Relaxed point defects in YCu2Zn9 (I41/amd)

Each is one defect in a periodic cell, named by the atoms that it adds and removes. Nearby atoms may have rearranged, and its site needn't be the most stable one. Unless it was free, the lattice is the bulk crystal's, which may come from another functional.

One Y vacancy (Cu12Y5Zn54), relaxed in PBEsol:
71
Lattice="0 10.2761 0 5.138 -5.138 9.8613 20.5521 0 19.7226" pbc="T T T"
Zn 1.246 0.502 1.198
Zn 1.246 4.636 1.198
Zn 2.07 6.452 2.809
Zn 2.07 8.962 2.809
Zn 2.106 1.325 3.736
Zn 2.106 3.813 3.736
Zn 3.894 -0.48 4.505
Zn 3.894 5.618 4.505
Zn 5.138 7.707 5.752
Cu 5.138 0.031 6.614
Cu 5.138 5.107 6.614
Zn 7.227 6.463 7
Zn 7.227 8.951 7
Zn 5.138 2.569 7.413
Cu 7.757 2.569 8.199
Zn 6.393 0.499 8.695
Zn 6.393 4.639 8.695
Y 5.138 -2.569 9.031
Zn 8.147 -1.325 9.4
Zn 8.147 6.463 9.4
Zn 8.209 1.323 10.307
Zn 8.209 3.815 10.307
Zn 10.276 7.707 10.683
Cu 7.79 -2.569 11.521
Zn 9.032 -0.44 11.966
Zn 11.52 -0.44 11.966
Zn 9.032 5.578 11.966
Zn 11.52 5.578 11.966
Y 10.276 2.569 12.335
Zn 13.308 6.463 13.597
Zn 13.308 8.951 13.597
Y 10.276 -2.569 13.957
Zn 11.52 0.48 14.367
Zn 11.52 4.658 14.367
Cu 12.876 2.569 14.753
Zn 14.167 0.472 15.24
Zn 14.167 4.666 15.24
Y 15.414 7.707 15.614
Zn 12.373 -3.816 15.988
Zn 12.373 -1.322 15.988
Y 15.414 2.569 17.271
Zn 14.17 -0.463 17.631
Zn 16.658 -0.463 17.631
Zn 14.17 5.601 17.631
Zn 16.658 5.601 17.631
Cu 17.933 7.707 18.061
Zn 19.297 5.637 18.557
Zn 19.297 9.777 18.557
Zn 15.414 -2.569 18.899
Zn 17.543 1.325 19.261
Zn 17.543 3.813 19.261
Cu 15.414 0.083 19.706
Cu 15.414 5.055 19.706
Zn 17.481 -1.323 20.168
Zn 17.481 6.461 20.168
Zn 19.307 0.502 20.921
Zn 19.307 4.636 20.921
Cu 17.901 2.569 21.383
Zn 20.552 2.569 22.19
Zn 18.482 -3.824 22.532
Zn 18.482 -1.314 22.532
Cu 20.552 0.05 23.028
Cu 20.552 5.088 23.028
Zn 20.552 -2.569 23.814
Cu 23.09 7.707 24.614
Zn 21.799 -0.472 25.101
Zn 21.799 5.61 25.101
Zn 23.593 1.322 25.849
Zn 23.593 3.816 25.849
Zn 23.601 -3.813 26.722
Zn 23.601 -1.325 26.722

One Cu vacancy (Cu11Y6Zn54), relaxed in PBEsol:
71
Lattice="0 10.2761 0 5.138 -5.138 9.8613 20.5521 0 19.7226" pbc="T T T"
Zn 1.217 0.469 1.231
Zn 2.088 6.476 2.829
Zn 1.985 8.986 2.861
Zn 1.985 1.29 3.713
Zn 2.088 3.8 3.745
Zn 3.871 -0.471 4.468
Zn 3.884 5.629 4.482
Zn 5.138 7.729 5.749
Cu 5.138 0.041 6.542
Cu 5.138 5.157 6.575
Zn 7.239 6.474 7.025
Zn 7.219 8.967 7.014
Zn 5.138 2.582 7.388
Cu 7.707 2.569 8.218
Zn 6.383 0.474 8.655
Zn 6.391 4.672 8.667
Y 5.138 -2.592 9.061
Zn 8.175 -1.336 9.41
Zn 8.195 6.447 9.421
Cu 10.276 5.097 9.894
Zn 8.186 1.312 10.307
Zn 8.156 3.807 10.337
Zn 10.276 7.685 10.687
Zn 6.385 -0.468 11.052
Cu 7.684 -2.579 11.512
Zn 9.022 -0.491 11.954
Zn 11.53 -0.491 11.954
Zn 9.009 5.609 11.967
Zn 11.543 5.609 11.967
Y 10.276 2.546 12.323
Zn 13.429 6.428 13.575
Zn 13.326 8.938 13.607
Y 10.276 -2.546 13.974
Zn 11.53 0.491 14.343
Zn 11.543 4.667 14.329
Cu 12.868 2.579 14.785
Zn 14.167 0.468 15.245
Zn 14.197 4.669 15.204
Y 15.414 7.729 15.648
Zn 12.396 -3.807 15.96
Zn 12.366 -1.312 15.989
Y 15.414 2.592 17.236
Zn 14.169 -0.474 17.641
Zn 16.659 -0.474 17.641
Zn 14.162 5.604 17.63
Zn 16.667 5.604 17.63
Cu 17.983 7.707 18.079
Zn 19.3 9.81 18.528
Zn 15.414 -2.582 18.909
Zn 17.495 1.309 19.283
Zn 17.515 3.802 19.271
Cu 15.414 5.119 19.722
Zn 17.534 -1.331 20.198
Zn 17.504 6.45 20.169
Y 20.552 7.685 20.51
Zn 19.305 4.67 20.914
Zn 19.335 0.469 20.954
Cu 18.006 2.559 21.373
Zn 20.552 2.573 22.177
Zn 18.464 -3.8 22.551
Zn 18.567 -1.29 22.583
Cu 20.552 5.138 23.01
Zn 20.552 -2.573 23.843
Cu 23.098 -2.559 24.647
Zn 21.769 -0.469 25.065
Zn 21.799 5.606 25.106
Zn 23.57 1.331 25.821
Zn 23.6 3.826 25.851
Zn 23.589 -3.802 26.748
Zn 23.609 -1.309 26.737
Zn 24.445 0.474 28.378

One Zn vacancy (Cu12Y6Zn53), relaxed in PBEsol:
71
Lattice="0 10.2761 0 5.138 -5.138 9.8613 20.5521 0 19.7226" pbc="T T T"
Zn 2.102 6.479 2.824
Zn 2.058 9.015 2.801
Zn 2.097 1.32 3.722
Zn 2.087 3.82 3.739
Zn 3.886 -0.477 4.472
Zn 3.883 5.625 4.478
Cu 2.567 7.711 4.921
Zn 5.144 7.704 5.749
Cu 5.137 0.005 6.562
Cu 5.14 5.151 6.572
Zn 7.234 6.463 7.049
Zn 7.223 8.961 7.01
Zn 5.129 2.573 7.394
Cu 7.66 2.58 8.236
Zn 6.377 0.465 8.669
Zn 6.34 4.698 8.748
Y 5.132 -2.555 9.022
Zn 8.151 -1.377 9.401
Zn 8.119 6.398 9.483
Cu 10.262 10.197 9.848
Cu 10.269 5.121 9.872
Zn 8.196 1.308 10.302
Zn 8.138 3.838 10.32
Zn 10.274 7.68 10.683
Zn 6.394 -0.485 11.058
Cu 7.693 -2.577 11.519
Zn 11.543 -0.515 11.939
Zn 9.011 5.614 11.948
Zn 11.542 5.63 11.945
Zn 9.046 -0.468 11.969
Y 10.276 2.6 12.32
Zn 13.329 6.469 13.601
Zn 13.328 8.961 13.594
Y 10.278 -2.58 13.959
Zn 11.52 0.469 14.327
Zn 11.529 4.675 14.324
Cu 12.846 2.577 14.779
Zn 14.16 0.481 15.249
Zn 14.168 4.671 15.246
Y 15.418 7.707 15.613
Zn 12.362 -3.813 15.989
Zn 12.363 -1.319 15.984
Y 15.415 2.576 17.242
Zn 14.153 -0.481 17.642
Zn 16.655 -0.471 17.631
Zn 14.146 5.615 17.64
Zn 16.648 5.605 17.628
Cu 17.954 7.705 18.077
Zn 19.295 9.785 18.52
Zn 15.394 -2.584 18.908
Zn 17.517 1.294 19.293
Zn 17.521 3.796 19.265
Zn 17.514 -1.327 20.179
Zn 17.478 6.443 20.159
Y 20.543 7.665 20.53
Zn 19.505 0.44 20.865
Zn 19.31 4.682 20.91
Cu 18.102 2.54 21.339
Zn 20.583 2.551 22.185
Zn 18.501 -1.291 22.543
Zn 18.439 -3.804 22.551
Cu 20.57 0.052 23.009
Cu 20.552 5.176 23.006
Zn 20.561 -2.54 23.816
Zn 21.801 -0.47 25.095
Zn 21.797 5.623 25.106
Zn 23.595 1.323 25.846
Zn 23.598 3.816 25.847
Zn 23.596 -1.315 26.732
Zn 23.59 -3.811 26.752
Zn 24.432 0.483 28.376
